Relaxed structures from a DFT study of interstitial H at the As core of the 90° Shockley partial in GaAs (F-43m)

They can include metastable forms and reference structures, such as a clean host or a free molecule. Learned potentials proposed many of the starting structures, and made any amorphous part.

The defect in the dipole's cell (As288Ga288H, charge +1), relaxed in r2SCAN:
577
Lattice="19.6274 -19.6999 0.0151 21.968 19.6999 -0.0305 0 0 16.0337" pbc="T T T"
As 20.435 -16.828 0.016
Ga 22.722 -15.995 0.015
As 15.679 -13.538 0.018
As 22.619 -13.542 0.008
Ga 17.996 -12.713 0.016
As 10.982 -10.267 0.024
As 17.966 -10.252 0.009
Ga 20.284 -9.436 0.004
As 20.317 -6.976 0.001
Ga 29.465 -6.248 0.007
Ga 8.601 -6.133 0.017
Ga 15.699 -6.146 0
As 29.502 -3.818 -0.007
As 8.511 -3.669 0.02
As 36.203 -3.742 0.029
Ga 3.818 -2.877 0.016
Ga 18.182 -2.871 -0.003
As 18.517 -0.424 -0.006
As 38.184 -0.432 -0.008
Ga 1.124 0.418 0.019
As 35.444 2.815 0.017
As 14.355 3.002 -0.009
Ga 37.748 3.7 0.003
Ga 16.644 3.759 -0.01
As 30.61 6.078 0.018
As 16.711 6.193 -0.002
As 23.586 6.161 -0.01
Ga 32.946 6.939 0.007
Ga 19.006 7.001 -0.01
Ga 25.919 6.967 -0.007
As 19.023 9.447 -0.003
As 25.952 9.43 -0.006
Ga 14.43 10.224 0.017
Ga 28.279 10.246 0.006
Ga 21.323 10.268 -0.01
As 21.283 12.722 -0.009
As 28.252 12.715 -0.006
Ga 16.673 13.514 0.004
Ga 23.587 13.539 -0.012
As 23.48 15.996 -0.017
Ga 18.838 16.814 -0.007
Ga 31.802 -3.099 0.138
As 3.476 -0.421 0.067
Ga 35.831 0.346 0.093
Ga 7.9 0.421 0.071
Ga 30.604 3.583 0.061
As 14.397 12.661 0.053
Ga 13.895 0.62 0.243
As 31.757 -0.659 0.268
Ga 11.627 0.618 1.327
Ga 12.175 -6.067 1.948
As 12.234 -3.578 1.862
Ga 24.311 0.424 1.926
As 10.968 2.936 1.901
Ga 8.705 7.018 1.947
As 16.986 -16.824 2.024
Ga 19.283 -15.988 2.022
As 19.17 -13.535 2.016
As 26.046 -13.503 1.988
Ga 14.472 -12.751 2.024
Ga 21.471 -12.714 2.01
As 14.467 -10.266 2.013
As 21.435 -10.26 2.006
As 28.31 -10.254 1.984
Ga 30.621 -9.495 1.995
Ga 9.819 -9.407 2.03
Ga 16.799 -9.437 2.015
Ga 23.735 -9.435 2.004
As 30.611 -7.071 1.994
As 16.837 -6.967 2.018
As 23.758 -6.984 2
As 9.829 -6.911 2.017
Ga 19.173 -6.155 2.008
Ga 26.062 -6.179 1.992
As 5.029 -3.68 2.028
As 19.297 -3.693 2.011
As 26.15 -3.725 1.987
Ga 21.635 -2.86 1.994
Ga 28.452 -2.929 1.991
Ga 14.67 -2.823 1.98
Ga 35.125 -2.828 2.042
As 28.722 -0.467 1.968
As 34.58 -0.465 2.009
As 21.953 -0.411 1.976
Ga 17.48 0.429 2.016
Ga 39.297 0.42 1.987
As 4.24 2.873 2.004
As 17.714 2.88 1.996
As 24.637 2.869 1.976
Ga 34.195 3.554 2.031
Ga 20.023 3.708 1.993
Ga 27.018 3.657 1.983
Ga 6.491 3.762 1.964
Ga 13.215 3.827 1.971
As 27.092 6.129 1.991
As 34.108 6.061 2.006
As 13.271 6.243 1.997
As 20.129 6.161 1.994
Ga 29.445 6.922 2.028
Ga 15.577 6.996 2.002
Ga 22.44 6.989 1.993
As 15.581 9.431 2.014
As 22.474 9.446 1.996
As 29.467 9.415 2.009
Ga 17.872 10.256 2.001
Ga 24.791 10.265 1.996
As 17.83 12.702 2.002
As 24.764 12.727 1.995
Ga 20.119 13.532 1.996
Ga 27.082 13.555 2
As 20.009 15.982 1.99
Ga 22.291 16.812 1.985
As 21.995 19.27 1.986
Ga 32.888 -6.235 2.086
Ga 7.347 -2.813 2.063
As 15.178 -0.404 2.059
Ga 4.644 0.428 2.063
As 31.74 2.742 2.108
As 32.888 -3.802 2.171
As 7.033 -0.355 2.202
Ga 31.045 0.37 2.379
As 11.756 -0.369 3.663
Ga 11.171 -2.769 3.918
Ga 27.606 0.399 3.916
Ga 35.864 0.373 3.862
Ga 9.86 3.812 3.933
As 9.849 6.239 3.944
As 20.441 -16.824 4.026
Ga 22.727 -15.989 4.022
As 15.688 -13.539 4.022
As 22.618 -13.541 4.015
Ga 18.003 -12.714 4.018
Ga 24.907 -12.717 4.006
As 10.982 -10.272 4.028
As 17.972 -10.256 4.015
As 24.865 -10.274 4.004
Ga 27.16 -9.475 3.991
Ga 13.304 -9.398 4.008
Ga 20.288 -9.439 4.01
As 20.322 -6.982 4.008
As 27.157 -7.044 3.995
As 13.322 -6.906 3.986
Ga 29.467 -6.328 3.994
Ga 22.634 -6.155 4.002
Ga 15.677 -6.117 4.019
Ga 8.673 -6.025 4.027
As 29.462 -3.917 3.973
As 22.748 -3.7 3.997
As 36.243 -3.746 4.019
As 15.77 -3.647 4.027
As 8.696 -3.512 4.031
Ga 3.793 -2.888 4.022
Ga 18.151 -2.852 4.011
Ga 25.063 -2.881 3.989
As 3.465 -0.43 4.023
As 25.311 -0.427 3.974
As 38.214 -0.426 3.994
Ga 1.139 0.424 4.008
Ga 20.851 0.427 4.007
As 28.15 2.817 4.012
As 35.459 2.828 4.02
As 14.291 2.884 3.958
As 21.15 2.875 3.993
As 7.576 2.992 3.989
Ga 16.588 3.699 3.996
Ga 23.488 3.704 3.983
Ga 37.763 3.703 3.995
As 16.684 6.151 4.004
As 23.597 6.165 3.991
Ga 32.946 6.931 4.01
Ga 12.141 7.027 3.999
Ga 18.986 6.974 3.998
Ga 25.93 6.981 3.99
As 19.012 9.424 4
As 12.133 9.451 4.001
As 25.972 9.452 3.995
Ga 14.439 10.222 4.021
Ga 21.313 10.254 4
Ga 28.304 10.285 4.003
As 14.42 12.651 4.046
As 21.275 12.709 3.999
As 28.308 12.772 3.997
Ga 16.691 13.512 4.012
Ga 23.577 13.529 3.997
As 23.463 15.984 3.993
Ga 18.87 16.818 4.002
As 18.497 -0.406 4.058
Ga 14.058 0.42 4.053
Ga 30.589 3.58 4.101
As 30.604 6.075 4.058
Ga 31.681 -3.043 4.176
Ga 8.057 0.608 4.264
As 31.186 -0.644 4.706
Ga 10.323 0.61 5.35
As 28.873 -0.622 5.734
As 34.862 -0.458 5.924
As 10.947 2.93 5.913
As 16.978 -16.823 6.036
Ga 19.28 -15.99 6.033
As 19.167 -13.536 6.027
As 26.046 -13.5 6.023
Ga 14.512 -12.707 6.023
Ga 21.47 -12.717 6.022
As 21.433 -10.263 6.017
As 28.312 -10.254 5.996
As 14.485 -10.237 6.01
Ga 30.614 -9.473 6.02
Ga 9.819 -9.408 6.03
Ga 16.814 -9.426 6.016
Ga 23.733 -9.439 6.007
As 16.849 -6.965 6.01
As 23.755 -6.991 6.006
As 30.61 -7.046 6.021
As 9.828 -6.914 6.029
Ga 19.181 -6.153 6.01
Ga 26.062 -6.199 6
Ga 12.172 -6.066 6.009
As 26.132 -3.754 5.996
As 5.007 -3.706 6.019
As 19.303 -3.695 6.005
As 12.225 -3.573 6.004
Ga 28.437 -3.023 5.96
Ga 21.639 -2.864 6.002
Ga 35.101 -2.922 6.01
Ga 7.317 -2.835 6.017
As 21.95 -0.415 6.008
Ga 4.491 0.432 6.048
Ga 24.268 0.44 5.988
Ga 39.326 0.427 5.984
As 4.236 2.884 6.013
As 17.696 2.871 6.004
As 24.615 2.882 5.996
Ga 13.238 3.73 5.969
Ga 20.017 3.697 5.996
Ga 26.979 3.697 5.983
Ga 34.265 3.678 6.03
Ga 6.501 3.763 6.02
As 34.162 6.143 6.014
As 13.261 6.173 5.987
As 20.124 6.155 6.001
As 27.078 6.157 6.003
Ga 8.71 7.012 5.964
Ga 15.559 6.976 6.007
Ga 22.439 6.979 5.996
Ga 29.427 6.956 6.032
As 15.575 9.416 6.021
As 22.472 9.436 6.002
As 29.46 9.437 6.015
Ga 17.872 10.235 6.005
Ga 24.789 10.252 6
As 17.84 12.679 6.004
As 24.756 12.713 6
Ga 20.124 13.528 6.007
Ga 27.073 13.535 5.997
As 20.023 15.981 6.005
Ga 22.304 16.819 6.004
As 22.035 19.282 6.001
Ga 32.907 -6.271 6.068
As 32.88 -3.84 6.123
Ga 14.634 -2.793 6.054
As 6.785 -0.414 6.1
Ga 17.324 0.429 6.061
As 31.93 2.81 6.122
As 14.927 -0.34 6.191
Ga 32.611 0.429 6.39
As 10.19 -0.399 7.671
Ga 27.88 0.416 7.848
Ga 10.826 -2.796 7.919
As 25.483 -0.42 7.915
Ga 35.944 0.377 7.916
Ga 9.873 3.78 7.93
As 20.444 -16.824 8.039
Ga 22.73 -15.988 8.035
As 15.683 -13.533 8.033
As 22.627 -13.535 8.026
Ga 18.001 -12.71 8.032
Ga 24.907 -12.674 8.016
As 10.982 -10.262 8.038
As 17.969 -10.249 8.026
As 24.88 -10.233 8.013
Ga 13.313 -9.424 8.017
Ga 20.287 -9.433 8.02
Ga 27.184 -9.433 8
As 20.32 -6.973 8.018
As 27.203 -6.988 8.006
As 13.351 -6.947 7.993
Ga 22.638 -6.151 8.011
Ga 29.51 -6.199 8.018
Ga 8.6 -6.132 8.034
Ga 15.698 -6.146 8.017
As 36.233 -3.787 8.006
As 8.51 -3.668 8.037
As 15.82 -3.686 8.013
As 22.757 -3.691 8.006
As 29.568 -3.745 8.005
Ga 3.823 -2.878 8.038
Ga 18.179 -2.87 8.015
Ga 25.079 -2.863 7.991
As 18.511 -0.423 8.014
As 38.252 -0.436 7.995
Ga 20.835 0.43 7.996
As 35.457 2.818 8.029
As 7.627 2.888 8.002
As 21.138 2.877 8.005
As 28.187 2.853 7.959
As 14.355 3.002 8.007
Ga 23.474 3.711 7.998
Ga 37.765 3.708 8.017
Ga 16.643 3.76 8.005
As 30.606 6.096 8.031
As 9.841 6.21 7.962
As 16.711 6.193 8.011
As 23.583 6.165 8.007
Ga 32.944 6.946 8.014
Ga 12.141 6.988 7.989
Ga 19.007 7 8.007
Ga 25.916 6.973 8.009
As 12.136 9.415 7.994
As 19.024 9.445 8.014
As 25.95 9.435 8.011
Ga 14.434 10.214 8.028
Ga 28.277 10.25 8.02
Ga 21.325 10.264 8.009
As 21.287 12.718 8.011
As 28.251 12.718 8.01
Ga 16.693 13.474 8.005
Ga 23.591 13.537 8.009
As 23.486 15.994 8.008
Ga 18.859 16.798 8.006
As 3.492 -0.421 8.096
Ga 1.149 0.423 8.057
Ga 7.899 0.421 8.088
Ga 30.6 3.608 8.066
As 14.408 12.65 8.062
Ga 31.884 -3.015 8.186
Ga 13.894 0.62 8.26
As 32.45 -0.627 8.685
Ga 11.626 0.618 9.343
As 34.717 -0.612 9.791
As 12.234 -3.577 9.879
As 28.761 -0.476 9.906
Ga 24.316 0.428 9.931
As 10.968 2.935 9.917
As 16.991 -16.819 10.042
Ga 19.291 -15.984 10.042
As 19.172 -13.532 10.033
As 26.046 -13.503 10.006
Ga 14.471 -12.751 10.037
Ga 21.474 -12.711 10.027
As 14.466 -10.266 10.028
As 21.438 -10.257 10.022
As 28.307 -10.257 10.001
Ga 30.617 -9.506 10.008
Ga 9.819 -9.404 10.045
Ga 16.799 -9.437 10.032
Ga 23.739 -9.431 10.019
As 30.606 -7.083 10.009
As 16.837 -6.967 10.034
As 23.765 -6.98 10.014
As 9.829 -6.909 10.034
Ga 19.173 -6.155 10.023
Ga 26.071 -6.174 10.005
Ga 12.175 -6.066 9.965
As 5.031 -3.682 10.05
As 19.298 -3.693 10.027
As 26.16 -3.718 9.996
Ga 35.111 -3.029 10.026
Ga 21.636 -2.859 10.007
Ga 28.466 -2.935 10
Ga 14.67 -2.822 9.997
As 21.957 -0.409 9.988
Ga 17.478 0.431 10.035
Ga 39.29 0.429 10.013
As 4.242 2.872 10.024
As 17.713 2.882 10.013
As 24.636 2.873 9.989
Ga 34.162 3.561 10.024
Ga 20.022 3.71 10.011
Ga 27.014 3.664 9.994
Ga 6.492 3.762 9.982
Ga 13.215 3.825 9.987
As 27.091 6.135 10.005
As 34.104 6.065 10.014
As 13.271 6.241 10.013
As 20.127 6.164 10.014
Ga 29.441 6.935 10.041
Ga 8.703 7.015 9.963
Ga 15.579 6.99 10.018
Ga 22.44 6.989 10.013
As 15.583 9.423 10.029
As 22.474 9.446 10.016
As 29.465 9.423 10.024
Ga 17.874 10.249 10.021
Ga 24.791 10.265 10.016
As 17.832 12.696 10.024
As 24.765 12.726 10.016
Ga 20.121 13.525 10.016
Ga 27.083 13.554 10.02
As 20.01 15.978 10.013
Ga 22.292 16.812 10.008
As 21.987 19.271 10.013
Ga 32.893 -6.306 10.109
Ga 7.349 -2.814 10.083
As 15.176 -0.403 10.077
Ga 4.65 0.428 10.091
As 31.708 2.765 10.119
As 32.86 -3.88 10.211
As 7.037 -0.356 10.223
Ga 31.013 0.387 10.372
As 11.754 -0.369 11.68
Ga 11.171 -2.769 11.936
Ga 27.635 0.401 11.874
Ga 9.861 3.81 11.949
As 20.441 -16.826 12.046
Ga 22.728 -15.99 12.04
As 15.677 -13.546 12.038
As 22.616 -13.542 12.032
Ga 17.997 -12.721 12.035
Ga 24.905 -12.719 12.024
As 10.983 -10.27 12.043
As 17.969 -10.261 12.031
As 24.862 -10.276 12.021
Ga 27.157 -9.478 12.009
Ga 13.304 -9.398 12.025
Ga 20.286 -9.442 12.026
As 20.321 -6.984 12.022
As 27.153 -7.047 12.01
As 13.323 -6.906 12.002
Ga 29.463 -6.338 12.011
Ga 22.634 -6.155 12.015
Ga 15.678 -6.116 12.035
Ga 8.674 -6.027 12.045
As 29.453 -3.926 11.989
As 22.75 -3.699 12.008
As 15.772 -3.646 12.044
As 8.697 -3.514 12.049
Ga 3.791 -2.889 12.042
Ga 18.153 -2.852 12.027
Ga 25.066 -2.879 11.998
As 3.456 -0.431 12.045
As 25.332 -0.424 11.971
As 38.094 -0.432 11.955
Ga 1.126 0.421 12.035
Ga 20.856 0.427 12.021
Ga 35.708 0.407 11.957
As 28.151 2.822 12.018
As 14.291 2.884 11.976
As 21.151 2.875 12.01
As 35.421 2.852 12.02
As 7.578 2.99 12.006
Ga 16.588 3.7 12.014
Ga 23.49 3.703 12
Ga 37.757 3.694 12.007
As 9.847 6.235 11.96
As 16.683 6.151 12.023
As 23.598 6.163 12.009
Ga 32.945 6.934 12.025
Ga 12.14 7.021 12.015
Ga 18.985 6.975 12.019
Ga 25.932 6.979 12.01
As 12.13 9.444 12.016
As 19.01 9.428 12.025
As 25.973 9.449 12.014
Ga 14.442 10.195 12.041
Ga 21.312 10.254 12.02
Ga 28.305 10.284 12.023
As 21.272 12.71 12.022
As 28.309 12.771 12.017
Ga 16.687 13.495 12.037
Ga 23.576 13.528 12.017
As 23.461 15.984 12.014
Ga 18.85 16.815 12.01
As 36.228 -3.756 12.06
As 18.5 -0.405 12.074
Ga 14.056 0.42 12.071
Ga 30.577 3.611 12.114
As 30.598 6.095 12.072
As 14.424 12.619 12.073
Ga 31.668 -3.049 12.2
Ga 8.059 0.607 12.283
As 31.136 -0.643 12.641
Ga 10.325 0.611 13.371
As 28.831 -0.629 13.729
As 10.948 2.931 13.931
As 16.959 -16.827 14.049
Ga 19.268 -15.998 14.046
As 19.158 -13.543 14.043
As 26.044 -13.504 14.04
Ga 14.51 -12.707 14.043
Ga 21.463 -12.723 14.038
As 21.426 -10.268 14.033
As 28.306 -10.261 14.013
As 14.485 -10.238 14.026
Ga 30.609 -9.483 14.036
Ga 9.82 -9.412 14.049
Ga 16.814 -9.427 14.033
Ga 23.727 -9.445 14.023
As 30.595 -7.06 14.041
As 16.85 -6.965 14.026
As 23.746 -6.996 14.021
As 9.83 -6.916 14.047
Ga 19.182 -6.153 14.025
Ga 26.051 -6.206 14.015
Ga 12.173 -6.067 14.026
As 26.117 -3.759 14.009
As 5.007 -3.707 14.036
As 19.306 -3.696 14.019
As 12.226 -3.573 14.021
Ga 28.423 -3.041 13.98
Ga 21.643 -2.866 14.015
Ga 7.318 -2.836 14.034
As 34.81 -0.462 14.025
As 21.962 -0.417 14.019
Ga 24.285 0.437 13.995
Ga 39.225 0.416 13.994
As 4.236 2.882 14.03
As 17.697 2.871 14.021
As 24.619 2.879 14.012
Ga 13.238 3.731 13.987
Ga 20.018 3.696 14.013
Ga 26.984 3.686 14.002
Ga 6.5 3.761 14.036
As 27.081 6.149 14.021
As 34.159 6.149 14.031
As 13.26 6.174 14.006
As 20.125 6.154 14.019
Ga 8.707 7.006 13.979
Ga 15.559 6.974 14.029
Ga 22.44 6.977 14.014
As 15.575 9.413 14.048
As 22.472 9.435 14.02
As 29.46 9.435 14.036
Ga 17.866 10.244 14.029
Ga 24.789 10.25 14.018
As 17.829 12.692 14.04
As 24.757 12.712 14.017
Ga 20.113 13.536 14.024
Ga 27.073 13.533 14.015
As 20.004 15.992 14.022
Ga 22.287 16.823 14.017
As 21.969 19.282 14.002
Ga 32.896 -6.295 14.081
As 32.86 -3.871 14.132
Ga 35.068 -2.927 14.054
Ga 14.636 -2.793 14.071
As 6.785 -0.415 14.117
Ga 4.491 0.43 14.063
Ga 17.326 0.429 14.078
As 31.915 2.829 14.114
Ga 34.246 3.686 14.063
Ga 29.428 6.954 14.058
As 14.929 -0.34 14.207
Ga 32.558 0.443 14.279
H 30.354 -0.611 15.709
As 10.191 -0.4 15.69
Ga 10.827 -2.797 15.936
As 25.467 -0.429 15.941
Ga 27.855 0.4 15.903
Ga 9.874 3.781 15.948
Ga 24.898 -12.686 16.032
As 24.865 -10.249 16.03
Ga 27.167 -9.457 16.017
Ga 13.313 -9.426 16.035
As 27.168 -7.021 16.023
As 13.352 -6.949 16.01
Ga 22.634 -6.155 16.029
As 15.822 -3.687 16.029
As 22.751 -3.695 16.024
Ga 25.072 -2.872 16.013
Ga 20.843 0.427 16.009
As 28.187 2.838 15.983
As 7.628 2.888 16.019
As 21.141 2.873 16.02
Ga 23.478 3.706 16.016
As 9.841 6.211 15.979
Ga 12.141 6.99 16.007
As 12.134 9.418 16.013
